Relaxed structures from a DFT study of these cases:
- a 2-atom Pd cluster on monolayer WSe2
- a single Pd adatom on monolayer WSe2
- a 3-atom Pd cluster on monolayer WSe2
- a 4-atom Pd cluster on monolayer WSe2
- a 5-atom Pd cluster on monolayer WSe2
- a 6-atom Pd cluster on monolayer WSe2

They can include metastable forms and reference structures, such as a clean host or a free molecule. Learned potentials proposed many of the starting structures, and made any amorphous part.

A slab (PdSe32W16), relaxed in r2SCAN+rVV10:
49
Lattice="13.1976 0 0 6.5988 11.4295 0 0 0 21.8" pbc="T T F"
Se 1.653 0.954 1.986
Se 4.946 0.955 1.986
Se 8.25 0.957 1.984
Se 11.547 0.957 1.984
Se 3.3 3.806 1.986
Se 6.6 3.811 1.994
Se 13.198 3.81 1.994
Se 4.954 6.666 1.984
Se 14.843 6.666 1.984
Se 6.602 9.522 1.984
Se 9.898 9.524 1.994
Se 13.194 9.522 1.984
Se 16.497 9.525 1.984
Se 9.899 3.842 2.061
Se 8.277 6.651 2.06
Se 11.52 6.651 2.061
W -0.002 -0.001 3.646
W 9.898 0 3.649
W 3.299 5.715 3.645
W 4.949 8.572 3.649
W 14.846 8.571 3.649
W 13.198 11.428 3.645
W 3.298 0.001 3.655
W 8.232 2.841 3.667
W 11.564 2.841 3.667
W 1.65 2.856 3.655
W 4.947 2.857 3.655
W 6.576 5.708 3.667
W 13.219 5.708 3.667
W 8.242 8.594 3.667
W 11.553 8.594 3.667
W 9.897 5.714 3.762
Se 8.241 0.932 5.318
Se 11.556 0.931 5.319
Se 1.649 0.952 5.315
Se 4.95 0.952 5.314
Se 3.3 3.811 5.314
Se 6.59 3.805 5.329
Se 13.207 3.805 5.329
Se 4.927 6.671 5.318
Se 14.87 6.671 5.319
Se 6.585 9.542 5.319
Se 9.899 9.535 5.329
Se 13.212 9.541 5.319
Se 16.497 9.525 5.309
Se 9.899 3.671 5.378
Se 8.129 6.737 5.378
Se 11.669 6.737 5.379
Pd 9.899 5.715 6.682

A slab (PdSe32W16), relaxed in PBEsol:
49
Lattice="13.0828 0 0 6.5414 11.33 0 0 0 21.6103" pbc="T T F"
Se 1.639 0.946 1.944
Se 4.902 0.946 1.944
Se 8.177 0.949 1.942
Se 11.447 0.949 1.942
Se 3.271 3.772 1.944
Se 4.911 6.607 1.942
Se 14.713 6.607 1.942
Se 6.546 9.438 1.942
Se 13.078 9.438 1.942
Se 16.353 9.442 1.942
Se 6.543 3.778 1.952
Se 9.812 3.811 2.023
Se 13.081 3.778 1.952
Se 8.207 6.592 2.023
Se 11.418 6.592 2.023
Se 9.812 9.439 1.952
W -0.001 0 3.611
W 3.271 0 3.622
W 6.542 0 3.612
W 9.812 0 3.616
W 1.635 2.833 3.622
W 4.907 2.833 3.622
W 8.158 2.817 3.636
W 11.466 2.817 3.636
W 3.271 5.666 3.612
W 6.518 5.657 3.636
W 13.106 5.657 3.636
W 4.906 8.497 3.616
W 8.173 8.521 3.636
W 11.452 8.521 3.636
W 14.718 8.498 3.616
W 9.812 5.665 3.735
Se 1.634 0.943 5.289
Se 4.907 0.944 5.289
Se 8.169 0.921 5.296
Se 11.455 0.921 5.296
Se 3.271 3.778 5.289
Se 6.532 3.771 5.308
Se 13.092 3.771 5.308
Se 4.882 6.614 5.296
Se 14.742 6.614 5.296
Se 16.354 9.442 5.287
Se 6.526 9.46 5.296
Se 9.812 9.453 5.308
Se 13.098 9.46 5.296
Se 9.812 3.628 5.358
Se 8.048 6.684 5.358
Se 11.576 6.683 5.358
Pd 9.812 5.665 6.636

A slab (PdSe32W16), relaxed in rev-vdW-DF2:
49
Lattice="13.2181 0 0 6.609 11.4472 0 0 0 21.8338" pbc="T T F"
Se 1.655 0.956 1.974
Se 4.954 0.956 1.974
Se 8.262 0.959 1.972
Se 11.565 0.959 1.972
Se 3.304 3.812 1.974
Se 6.611 3.817 1.981
Se 13.216 3.816 1.981
Se 4.961 6.675 1.972
Se 14.866 6.675 1.972
Se 6.613 9.536 1.972
Se 9.914 9.537 1.981
Se 13.214 9.536 1.972
Se 16.522 9.539 1.972
Se 9.914 3.848 2.051
Se 8.289 6.661 2.052
Se 11.537 6.661 2.051
W -0.001 0 3.65
W 3.305 -0.001 3.659
W 6.61 0 3.65
W 9.914 0 3.654
W 8.242 2.846 3.673
W 11.585 2.846 3.673
W 1.651 2.862 3.66
W 4.958 2.862 3.659
W 3.305 5.724 3.651
W 6.585 5.715 3.673
W 13.242 5.715 3.673
W 4.957 8.585 3.654
W 8.257 8.61 3.673
W 11.57 8.61 3.673
W 14.871 8.585 3.654
W 9.914 5.724 3.773
Se 8.253 0.932 5.342
Se 11.574 0.932 5.342
Se 1.652 0.953 5.336
Se 4.957 0.954 5.336
Se 3.305 3.816 5.336
Se 4.933 6.681 5.342
Se 14.893 6.681 5.342
Se 16.523 9.539 5.333
Se 6.594 9.557 5.342
Se 13.233 9.557 5.342
Se 9.914 3.672 5.399
Se 6.6 3.81 5.354
Se 13.228 3.811 5.354
Se 8.137 6.749 5.399
Se 11.69 6.749 5.399
Se 9.914 9.551 5.354
Pd 9.914 5.723 6.728

A slab (Pd2Se32W16), relaxed in r2SCAN+rVV10:
50
Lattice="13.1976 0 0 6.5988 11.4295 0 0 0 21.8" pbc="T T F"
Se 1.649 0.937 1.966
Se 4.958 0.947 1.972
Se 8.254 0.95 1.99
Se 11.544 0.977 2.035
Se 3.312 3.819 1.966
Se 6.606 3.81 1.972
Se 9.913 3.803 2.036
Se 4.939 6.671 1.985
Se 8.245 6.669 1.974
Se 11.562 6.657 2.038
Se 14.823 6.658 2.038
Se 6.59 9.531 1.985
Se 9.902 9.518 1.972
Se 13.203 9.521 1.99
Se 16.49 9.528 1.993
Se 13.186 3.818 2.076
W 1.708 2.824 3.637
W 4.955 2.858 3.634
W 6.595 5.716 3.641
W 8.245 8.575 3.641
W 9.901 11.424 3.634
W 6.601 -0.001 3.651
W 11.534 2.846 3.729
W 8.229 2.854 3.658
W 3.309 5.711 3.661
W 9.868 5.732 3.666
W 13.201 5.732 3.733
W 11.541 8.591 3.658
W 14.851 8.582 3.67
W 18.142 8.574 3.654
W 6.606 11.424 3.661
W 16.491 11.421 3.669
Se 1.673 0.932 5.313
Se 4.948 0.953 5.301
Se 8.239 0.953 5.324
Se 13.324 3.731 5.342
Se 3.328 3.8 5.314
Se 6.581 3.813 5.311
Se 4.96 6.667 5.317
Se 8.215 6.686 5.317
Se 6.604 9.516 5.316
Se 9.886 9.539 5.311
Se 13.193 9.533 5.325
Se 16.502 9.523 5.334
Se 11.546 0.869 5.382
Se 9.797 3.863 5.363
Se 11.448 6.729 5.365
Se 14.922 6.713 5.384
Pd 11.578 2.988 6.794
Pd 13.105 5.626 6.779

A slab (Pd2Se32W16), relaxed in r2SCAN+rVV10:
50
Lattice="13.1976 0 0 6.5988 11.4295 0 0 0 21.8" pbc="T T F"
Se 1.641 0.948 1.973
Se 4.949 0.936 1.966
Se 11.541 0.95 1.99
Se 8.254 0.977 2.036
Se 3.285 3.818 1.966
Se 9.884 3.803 2.035
Se 13.19 3.81 1.974
Se 4.973 6.66 2.036
Se 8.235 6.658 2.035
Se 11.553 6.67 1.976
Se 14.857 6.672 1.986
Se 6.593 9.52 1.991
Se 9.895 9.518 1.974
Se 13.207 9.531 1.986
Se 16.504 9.528 1.996
Se 6.61 3.817 2.073
W 4.89 2.823 3.635
W 14.841 2.858 3.635
W 13.202 5.717 3.642
W 11.552 8.575 3.643
W 9.896 11.424 3.635
W 8.263 2.846 3.727
W 11.567 2.853 3.658
W 6.596 5.732 3.728
W 9.927 5.731 3.665
W 16.489 5.711 3.661
W 8.254 8.59 3.658
W 14.851 8.575 3.656
W 18.143 8.582 3.671
W 13.19 11.425 3.661
W 16.503 11.422 3.671
W 19.794 11.428 3.65
Se 4.926 0.933 5.313
Se 1.65 0.953 5.302
Se 11.558 0.952 5.325
Se 6.47 3.735 5.338
Se 3.271 3.8 5.313
Se 13.215 3.813 5.312
Se 11.58 6.686 5.317
Se 14.838 6.667 5.317
Se 6.604 9.533 5.325
Se 9.909 9.538 5.311
Se 13.193 9.517 5.317
Se 16.493 9.522 5.335
Se 8.25 0.872 5.383
Se 9.997 3.863 5.363
Se 4.88 6.709 5.383
Se 8.345 6.726 5.363
Pd 8.213 2.997 6.793
Pd 6.701 5.615 6.792

A slab (Pd2Se32W16, net moment 2 μB), relaxed in r2SCAN+rVV10:
50
Lattice="13.1976 0 0 6.5988 11.4295 0 0 0 21.8" pbc="T T F"
Se 1.649 0.952 2.003
Se 4.949 0.952 2.004
Se 8.248 0.952 2.003
Se 11.547 0.952 2.005
Se 3.299 3.81 2.005
Se 6.599 3.81 2.004
Se 9.897 3.8 1.994
Se 13.199 3.8 1.993
Se 4.949 6.667 2.003
Se 8.24 6.67 1.994
Se 11.548 6.667 1.999
Se 14.856 6.671 1.994
Se 6.598 9.524 2.005
Se 9.89 9.531 1.993
Se 13.206 9.53 1.993
Se 16.497 9.524 2.005
W 11.548 8.589 3.649
W 0.001 0.001 3.669
W 9.897 0.001 3.669
W 4.949 2.857 3.668
W 8.251 2.857 3.668
W 11.548 2.86 3.666
W 14.845 2.857 3.668
W 6.599 5.717 3.668
W 9.884 5.707 3.651
W 13.212 5.706 3.651
W 16.497 5.717 3.668
W 4.949 8.571 3.669
W 8.252 8.571 3.666
W 14.845 8.571 3.667
W 9.897 11.428 3.668
W 13.2 11.428 3.668
Se 1.65 0.952 5.334
Se 4.949 0.951 5.332
Se 8.248 0.952 5.335
Se 11.548 0.954 5.333
Se 3.298 3.81 5.332
Se 6.599 3.81 5.332
Se 9.899 3.816 5.331
Se 13.197 3.816 5.332
Se 4.949 6.667 5.335
Se 8.254 6.665 5.331
Se 11.549 6.668 5.285
Se 14.841 6.665 5.332
Se 6.6 9.524 5.333
Se 9.904 9.52 5.331
Se 13.192 9.52 5.332
Se 16.496 9.524 5.333
Pd 11.582 6.738 7.692
Pd 11.678 6.804 10.132

A slab (Pd2Se32W16), relaxed in PBEsol:
50
Lattice="13.0828 0 0 6.5414 11.33 0 0 0 21.6103" pbc="T T F"
Se 1.624 0.938 1.927
Se 4.908 0.925 1.921
Se 11.44 0.941 1.949
Se 3.256 3.787 1.921
Se 13.073 3.776 1.928
Se 11.452 6.612 1.931
Se 14.73 6.614 1.943
Se 6.535 9.437 1.949
Se 9.807 9.433 1.928
Se 13.094 9.449 1.943
Se 8.182 0.975 2.003
Se 6.559 3.787 2.049
Se 9.792 3.767 2.002
Se 4.936 6.599 2.003
Se 8.158 6.596 2.002
Se 16.361 9.446 1.954
W 4.839 2.794 3.6
W 11.468 2.826 3.625
W 14.711 2.833 3.596
W 9.844 5.683 3.633
W 13.088 5.667 3.605
W 16.345 5.659 3.629
W 8.182 8.518 3.625
W 11.451 8.501 3.605
W 14.723 8.5 3.622
W 17.986 8.508 3.639
W 9.809 11.324 3.596
W 13.074 11.325 3.629
W 16.362 11.322 3.639
W 19.622 11.329 3.617
W 8.193 2.821 3.712
W 6.54 5.685 3.712
Se 1.637 0.945 5.273
Se 4.878 0.921 5.287
Se 11.459 0.944 5.301
Se 6.392 3.69 5.317
Se 3.237 3.764 5.287
Se 9.932 3.841 5.345
Se 13.104 3.78 5.284
Se 11.486 6.631 5.291
Se 14.707 6.608 5.291
Se 8.292 6.681 5.345
Se 13.076 9.432 5.291
Se 16.348 9.439 5.311
Se 6.547 9.452 5.301
Se 9.825 9.458 5.284
Se 8.178 0.845 5.366
Se 4.821 6.66 5.366
Pd 8.154 2.952 6.716
Pd 6.633 5.586 6.716

A slab (Pd2Se32W16), relaxed in rev-vdW-DF2:
50
Lattice="13.2181 0 0 6.609 11.4472 0 0 0 21.8338" pbc="T T F"
Se 1.644 0.95 1.961
Se 4.957 0.938 1.954
Se 8.267 0.979 2.027
Se 11.559 0.951 1.978
Se 3.29 3.824 1.954
Se 9.898 3.808 2.026
Se 13.211 3.816 1.962
Se 4.982 6.67 2.027
Se 8.247 6.668 2.026
Se 11.57 6.68 1.964
Se 14.88 6.682 1.975
Se 6.603 9.534 1.978
Se 9.91 9.533 1.962
Se 13.227 9.545 1.975
Se 16.53 9.543 1.984
Se 6.621 3.823 2.07
W 4.894 2.826 3.642
W 14.864 2.863 3.64
W 13.222 5.725 3.647
W 11.569 8.588 3.647
W 9.911 11.442 3.64
W 8.277 2.85 3.739
W 11.586 2.856 3.663
W 6.607 5.743 3.74
W 9.943 5.74 3.671
W 16.514 5.718 3.666
W 8.266 8.605 3.663
W 14.875 8.588 3.66
W 18.171 8.596 3.677
W 13.209 11.443 3.666
W 16.53 11.439 3.676
W 19.825 11.446 3.654
Se 4.934 0.933 5.336
Se 1.652 0.954 5.323
Se 11.577 0.953 5.347
Se 3.275 3.806 5.336
Se 13.236 3.818 5.334
Se 11.6 6.697 5.34
Se 14.861 6.677 5.339
Se 6.615 9.55 5.347
Se 13.213 9.531 5.339
Se 9.925 9.554 5.334
Se 8.263 0.868 5.404
Se 6.478 3.74 5.358
Se 10.017 3.871 5.385
Se 4.882 6.722 5.404
Se 8.361 6.74 5.385
Se 16.518 9.537 5.357
Pd 8.229 2.996 6.835
Pd 6.708 5.629 6.835

A slab (Pd2Se32W16, net moment 2 μB), relaxed in PBEsol:
50
Lattice="13.0828 0 0 6.5414 11.33 0 0 0 21.6103" pbc="T T F"
Se 1.634 0.944 1.963
Se 4.906 0.945 1.964
Se 8.178 0.944 1.963
Se 11.447 0.942 1.965
Se 3.271 3.777 1.965
Se 6.541 3.776 1.964
Se 9.81 3.769 1.954
Se 13.085 3.768 1.954
Se 4.906 6.61 1.964
Se 8.169 6.61 1.954
Se 11.447 6.608 1.963
Se 14.726 6.61 1.953
Se 6.539 9.443 1.965
Se 9.806 9.448 1.952
Se 13.089 9.448 1.952
Se 16.357 9.443 1.965
W 0.001 0.001 3.638
W 9.811 0.001 3.638
W 4.906 2.833 3.636
W 8.179 2.832 3.636
W 11.448 2.836 3.633
W 14.716 2.832 3.636
W 6.541 5.667 3.636
W 9.797 5.656 3.623
W 13.098 5.656 3.621
W 16.353 5.668 3.636
W 4.906 8.496 3.639
W 8.18 8.496 3.632
W 11.448 8.515 3.619
W 14.715 8.496 3.631
W 9.81 11.329 3.634
W 13.085 11.328 3.635
Se 1.637 0.944 5.31
Se 4.906 0.943 5.307
Se 8.176 0.944 5.31
Se 11.448 0.948 5.309
Se 3.27 3.777 5.308
Se 6.542 3.777 5.308
Se 9.814 3.78 5.309
Se 13.081 3.781 5.309
Se 4.906 6.608 5.311
Se 8.18 6.609 5.308
Se 11.449 6.611 5.263
Se 14.712 6.61 5.309
Se 6.546 9.44 5.308
Se 9.815 9.438 5.306
Se 13.08 9.437 5.307
Se 16.349 9.439 5.308
Pd 11.515 6.685 7.641
Pd 11.665 6.71 10.068

A slab (Pd2Se32W16, net moment 1.6 μB), relaxed in rev-vdW-DF2:
50
Lattice="13.2181 0 0 6.609 11.4472 0 0 0 21.8338" pbc="T T F"
Se 1.651 0.953 1.992
Se 4.957 0.954 1.994
Se 8.262 0.953 1.993
Se 11.566 0.952 1.995
Se 3.305 3.816 1.993
Se 6.609 3.816 1.994
Se 9.911 3.808 1.984
Se 13.22 3.807 1.981
Se 4.957 6.679 1.993
Se 8.253 6.68 1.984
Se 11.565 6.677 1.991
Se 14.879 6.68 1.982
Se 6.608 9.54 1.995
Se 9.906 9.546 1.982
Se 13.225 9.546 1.982
Se 16.524 9.54 1.996
W 0.001 0.001 3.676
W 9.913 0 3.676
W 4.957 2.862 3.674
W 8.263 2.861 3.673
W 11.566 2.865 3.671
W 14.868 2.861 3.672
W 6.61 5.726 3.674
W 9.897 5.714 3.661
W 13.235 5.714 3.656
W 16.522 5.726 3.672
W 4.957 8.584 3.676
W 8.265 8.584 3.672
W 11.566 8.606 3.656
W 14.867 8.583 3.672
W 9.912 11.445 3.673
W 13.22 11.445 3.673
Se 11.57 6.68 5.304
Se 1.653 0.955 5.356
Se 4.957 0.953 5.353
Se 8.26 0.954 5.356
Se 11.566 0.957 5.355
Se 3.303 3.816 5.353
Se 6.61 3.816 5.354
Se 9.914 3.819 5.354
Se 13.217 3.821 5.353
Se 4.956 6.676 5.356
Se 8.265 6.676 5.355
Se 14.865 6.676 5.354
Se 6.612 9.538 5.355
Se 9.918 9.536 5.354
Se 13.214 9.535 5.355
Se 16.519 9.537 5.355
Pd 11.69 6.817 7.696
Pd 11.811 7.125 10.157

A slab (Pd3Se32W16), relaxed in r2SCAN+rVV10:
51
Lattice="13.1976 0 0 6.5988 11.4295 0 0 0 21.8" pbc="T T F"
Se 1.627 0.959 1.992
Se 4.95 0.952 2.019
Se 8.267 0.959 1.994
Se 11.548 0.955 1.998
Se 3.283 3.825 1.992
Se 6.615 3.823 1.992
Se 9.902 3.811 2.006
Se 13.193 3.812 2.005
Se 4.949 6.671 1.998
Se 8.25 6.666 1.997
Se 11.548 6.665 2.006
Se 14.848 6.668 1.997
Se 6.596 9.523 1.999
Se 9.894 9.501 1.993
Se 13.202 9.502 1.995
Se 16.5 9.522 1.999
W 4.949 2.911 3.639
W 9.851 11.402 3.638
W 13.243 11.403 3.643
W 9.906 0.004 3.664
W 13.189 0.004 3.665
W 8.253 2.86 3.67
W 11.548 2.855 3.671
W 14.843 2.86 3.669
W 6.606 5.72 3.663
W 9.896 5.717 3.67
W 13.202 5.717 3.669
W 16.49 5.72 3.664
W 4.949 8.572 3.665
W 8.247 8.563 3.664
W 11.547 8.567 3.673
W 14.849 8.563 3.666
Se 4.945 0.953 5.209
Se 11.547 0.951 5.338
Se 9.901 3.813 5.335
Se 13.195 3.813 5.334
Se 4.95 6.668 5.327
Se 8.246 6.666 5.337
Se 11.549 6.661 5.335
Se 14.85 6.667 5.339
Se 6.598 9.524 5.328
Se 16.499 9.525 5.328
Se 1.626 0.96 5.352
Se 8.275 0.962 5.354
Se 3.28 3.827 5.353
Se 6.617 3.827 5.353
Se 9.892 9.501 5.353
Se 13.203 9.497 5.356
Pd 3.55 0.134 6.976
Pd 6.367 0.136 6.96
Pd 4.955 2.575 6.972

A slab (Pd3Se32W16), relaxed in r2SCAN+rVV10:
51
Lattice="13.1976 0 0 6.5988 11.4295 0 0 0 21.8" pbc="T T F"
Se 1.627 0.96 1.993
Se 4.949 0.955 2.017
Se 8.271 0.96 1.993
Se 11.548 0.953 1.996
Se 3.285 3.824 1.998
Se 6.613 3.824 1.997
Se 9.901 3.812 2.004
Se 13.195 3.812 2.004
Se 4.949 6.669 2
Se 8.249 6.667 1.998
Se 11.548 6.664 2.005
Se 14.847 6.666 1.997
Se 6.597 9.523 1.999
Se 9.893 9.502 1.992
Se 13.202 9.502 1.992
Se 16.499 9.523 1.999
W 4.949 2.907 3.646
W 9.853 11.403 3.637
W 13.242 11.403 3.637
W 9.908 0.004 3.665
W 13.188 0.004 3.665
W 8.254 2.86 3.67
W 11.548 2.854 3.668
W 14.841 2.86 3.671
W 6.607 5.721 3.667
W 9.895 5.716 3.669
W 13.201 5.716 3.669
W 16.489 5.721 3.667
W 4.949 8.572 3.664
W 8.249 8.563 3.665
W 11.548 8.568 3.67
W 14.848 8.563 3.665
Se 4.949 0.943 5.212
Se 11.548 0.953 5.338
Se 9.904 3.812 5.334
Se 13.192 3.813 5.334
Se 4.949 6.669 5.328
Se 8.25 6.668 5.338
Se 11.548 6.662 5.333
Se 14.846 6.668 5.339
Se 6.598 9.524 5.327
Se 16.498 9.524 5.327
Se 1.628 0.959 5.351
Se 8.27 0.959 5.351
Se 3.274 3.829 5.356
Se 6.624 3.829 5.355
Se 9.894 9.503 5.351
Se 13.202 9.503 5.351
Pd 4.95 2.599 6.945
Pd 3.553 0.153 6.987
Pd 6.354 0.154 6.985

A slab (Pd3Se32W16), relaxed in r2SCAN+rVV10:
51
Lattice="13.1976 0 0 6.5988 11.4295 0 0 0 21.8" pbc="T T F"
Se 1.656 0.949 1.977
Se 4.951 0.945 1.983
Se 11.545 0.946 1.974
Se 8.248 0.974 2.037
Se 3.299 3.81 1.971
Se 6.614 3.791 2.035
Se 13.202 3.816 1.974
Se 4.937 6.674 1.964
Se 8.273 6.664 2.035
Se 11.529 6.657 2.037
Se 14.839 6.671 1.985
Se 6.598 9.525 1.971
Se 9.906 9.527 1.983
Se 13.193 9.527 1.993
Se 16.489 9.53 1.985
Se 9.884 3.818 2.083
W 1.651 2.86 3.638
W 6.561 5.736 3.64
W 16.496 5.72 3.64
W 18.142 8.57 3.641
W 6.597 11.427 3.638
W 4.923 2.841 3.651
W 8.236 2.839 3.734
W 11.596 2.83 3.652
W 9.908 5.735 3.734
W 13.211 5.709 3.662
W 8.25 8.603 3.651
W 11.549 8.583 3.667
W 14.845 8.573 3.655
W 9.902 11.427 3.652
W 13.188 11.423 3.667
W 16.508 11.421 3.663
Se 11.567 0.933 5.321
Se 1.648 0.953 5.303
Se 4.94 0.951 5.327
Se 3.283 3.812 5.307
Se 13.224 3.803 5.321
Se 6.499 3.859 5.35
Se 4.924 6.681 5.32
Se 8.156 6.729 5.35
Se 14.863 6.667 5.318
Se 6.589 9.538 5.307
Se 9.895 9.533 5.327
Se 13.2 9.523 5.33
Se 16.505 9.512 5.318
Se 8.249 0.844 5.385
Se 10.007 3.747 5.367
Se 11.642 6.721 5.385
Pd 8.215 2.895 6.791
Pd 9.849 5.725 6.79
Pd 7.139 5.403 7.231

A slab (Pd3Se32W16, net moment 2 μB), relaxed in r2SCAN+rVV10:
51
Lattice="13.1976 0 0 6.5988 11.4295 0 0 0 21.8" pbc="T T F"
Se 11.55 0.948 1.979
Se 1.65 0.956 1.991
Se 4.941 0.957 1.986
Se 8.25 0.954 1.976
Se 3.296 3.808 1.991
Se 6.592 3.816 1.991
Se 9.892 3.843 2.044
Se 13.198 3.809 2
Se 4.96 6.663 1.997
Se 11.516 6.656 2.044
Se 14.853 6.668 1.977
Se 6.608 9.518 1.997
Se 9.889 9.527 1.991
Se 13.197 9.523 1.975
Se 16.504 9.521 1.985
Se 8.277 6.651 2.065
W 6.6 0 3.639
W 9.9 -0.001 3.647
W 14.849 8.57 3.646
W 3.296 0.001 3.657
W 13.196 0.002 3.654
W 8.224 2.842 3.653
W 11.548 2.835 3.655
W 1.656 2.854 3.663
W 4.946 2.859 3.657
W 6.587 5.701 3.679
W 13.219 5.725 3.653
W 16.495 5.715 3.653
W 4.952 8.571 3.658
W 8.254 8.589 3.679
W 11.548 8.602 3.653
W 9.905 5.71 3.761
Se 8.24 0.933 5.313
Se 11.55 0.937 5.323
Se 1.649 0.951 5.325
Se 4.952 0.951 5.313
Se 3.3 3.812 5.324
Se 6.591 3.795 5.335
Se 13.181 3.82 5.32
Se 4.931 6.669 5.328
Se 14.862 6.673 5.322
Se 6.589 9.539 5.328
Se 9.907 9.538 5.336
Se 13.21 9.541 5.312
Se 16.494 9.526 5.312
Se 9.89 3.67 5.367
Se 8.163 6.717 5.389
Se 11.666 6.742 5.366
Pd 9.952 5.686 6.754
Pd 12.18 4.472 7.491
Pd 10.675 5.425 9.249

A slab (Pd3Se32W16), relaxed in PBEsol:
51
Lattice="13.0828 0 0 6.5414 11.33 0 0 0 21.6103" pbc="T T F"
Se 4.906 0.946 1.99
Se 11.448 0.944 1.955
Se 1.61 0.953 1.952
Se 8.202 0.953 1.952
Se 3.253 3.793 1.957
Se 6.559 3.793 1.957
Se 9.814 3.778 1.964
Se 13.08 3.778 1.964
Se 4.906 6.612 1.959
Se 8.177 6.609 1.956
Se 11.447 6.606 1.964
Se 14.718 6.608 1.956
Se 6.538 9.44 1.958
Se 9.807 9.416 1.951
Se 13.088 9.416 1.951
Se 16.357 9.44 1.958
W 9.821 0.004 3.632
W 13.074 0.004 3.633
W 8.182 2.834 3.64
W 11.447 2.829 3.635
W 14.713 2.834 3.64
W 4.906 2.895 3.615
W 6.549 5.672 3.634
W 9.809 5.667 3.635
W 13.086 5.667 3.635
W 16.346 5.672 3.634
W 4.906 8.497 3.633
W 8.176 8.488 3.632
W 11.447 8.493 3.639
W 14.719 8.488 3.632
W 9.756 11.297 3.607
W 13.139 11.297 3.607
Se 4.906 0.936 5.158
Se 11.447 0.944 5.314
Se 1.605 0.955 5.334
Se 8.207 0.954 5.334
Se 3.24 3.801 5.337
Se 6.572 3.801 5.337
Se 9.82 3.781 5.309
Se 13.075 3.781 5.309
Se 4.906 6.611 5.304
Se 8.177 6.61 5.314
Se 11.447 6.602 5.308
Se 14.717 6.61 5.314
Se 6.541 9.441 5.303
Se 9.806 9.41 5.334
Se 13.089 9.411 5.333
Se 16.354 9.441 5.303
Pd 3.494 0.135 6.892
Pd 6.318 0.135 6.893
Pd 4.906 2.587 6.867

A slab (Pd3Se32W16), relaxed in rev-vdW-DF2:
51
Lattice="13.2181 0 0 6.609 11.4472 0 0 0 21.8338" pbc="T T F"
Se 1.628 0.962 1.979
Se 4.957 0.956 2.011
Se 8.285 0.961 1.98
Se 11.566 0.955 1.988
Se 3.289 3.831 1.985
Se 6.625 3.831 1.985
Se 9.917 3.818 1.996
Se 13.215 3.818 1.996
Se 4.957 6.679 1.989
Se 8.262 6.676 1.988
Se 11.566 6.673 1.996
Se 14.87 6.676 1.988
Se 6.607 9.538 1.988
Se 9.908 9.515 1.978
Se 13.224 9.515 1.979
Se 16.525 9.538 1.988
W 9.865 11.419 3.641
W 13.267 11.419 3.642
W 9.921 0.003 3.671
W 13.21 0.003 3.671
W 4.957 2.916 3.651
W 8.266 2.863 3.676
W 11.566 2.858 3.676
W 14.866 2.863 3.676
W 6.616 5.73 3.673
W 9.911 5.725 3.676
W 13.221 5.725 3.676
W 16.516 5.73 3.672
W 4.957 8.585 3.67
W 8.261 8.577 3.67
W 11.566 8.582 3.675
W 14.871 8.577 3.671
Se 4.956 0.945 5.229
Se 6.608 9.539 5.349
Se 16.524 9.539 5.349
Se 1.634 0.959 5.373
Se 8.281 0.96 5.373
Se 11.566 0.953 5.361
Se 3.282 3.834 5.377
Se 6.631 3.833 5.377
Se 9.918 3.818 5.357
Se 13.214 3.818 5.357
Se 4.957 6.68 5.351
Se 8.262 6.679 5.361
Se 11.566 6.674 5.357
Se 14.87 6.679 5.361
Se 9.909 9.52 5.372
Se 13.223 9.52 5.372
Pd 3.549 0.151 7.037
Pd 6.367 0.152 7.034
Pd 4.957 2.601 7.002

A slab (Pd3Se32W16, net moment 2 μB), relaxed in PBEsol:
51
Lattice="13.0828 0 0 6.5414 11.33 0 0 0 21.6103" pbc="T T F"
Se 4.896 0.95 1.945
Se 8.178 0.946 1.934
Se 11.451 0.939 1.936
Se 14.726 6.609 1.934
Se 13.082 9.44 1.934
Se 16.361 9.437 1.944
Se 1.636 0.95 1.952
Se 3.266 3.773 1.952
Se 6.533 3.784 1.951
Se 9.805 3.812 2.004
Se 13.084 3.775 1.958
Se 4.918 6.603 1.957
Se 8.206 6.592 2.027
Se 11.413 6.597 2.004
Se 6.553 9.434 1.958
Se 9.802 9.445 1.951
W 3.267 0.002 3.626
W 6.542 0 3.605
W 9.815 -0.001 3.612
W 13.081 0.002 3.621
W 1.639 2.831 3.635
W 4.902 2.834 3.626
W 8.152 2.817 3.621
W 11.448 2.81 3.621
W 6.53 5.65 3.649
W 13.105 5.674 3.618
W 16.351 5.665 3.62
W 4.909 8.496 3.625
W 8.184 8.515 3.649
W 11.447 8.527 3.62
W 14.72 8.495 3.611
W 9.819 5.661 3.731
Se 1.634 0.943 5.301
Se 4.91 0.942 5.29
Se 8.168 0.923 5.287
Se 11.448 0.928 5.298
Se 9.808 3.631 5.345
Se 3.271 3.779 5.301
Se 6.535 3.761 5.312
Se 13.059 3.791 5.3
Se 4.886 6.611 5.304
Se 14.733 6.616 5.297
Se 11.574 6.682 5.343
Se 16.35 9.443 5.287
Se 6.53 9.458 5.305
Se 9.823 9.455 5.313
Se 13.097 9.459 5.286
Se 8.085 6.662 5.369
Pd 9.863 5.64 6.715
Pd 12.078 4.428 7.434
Pd 10.578 5.383 9.186
